Relaxed surfaces of Sc3Sn7 (Cmmm)

Miller indices refer to the conventional cell with roughly a = 4.3 Å, b = 26.0 Å, c = 4.3 Å. A slab's termination, or an adsorbate's site, needn't be the most stable one. Unless it was free, the lattice is the bulk crystal's, which may come from another functional.

A (010) slab (Sc3Sn7), relaxed in r2SCAN:
10
Lattice="4.299 0 0 0 4.2968 0 0 0 25.7488" pbc="T T F"
Sn 0 0 7.414
Sc 2.15 2.148 7.932
Sn 2.15 0 10.261
Sn 0 2.148 10.274
Sc 0 0 12.874
Sn 2.15 2.148 12.874
Sn 2.15 0 15.488
Sn 0 2.148 15.475
Sc 2.15 2.148 17.817
Sn 0 0 18.334
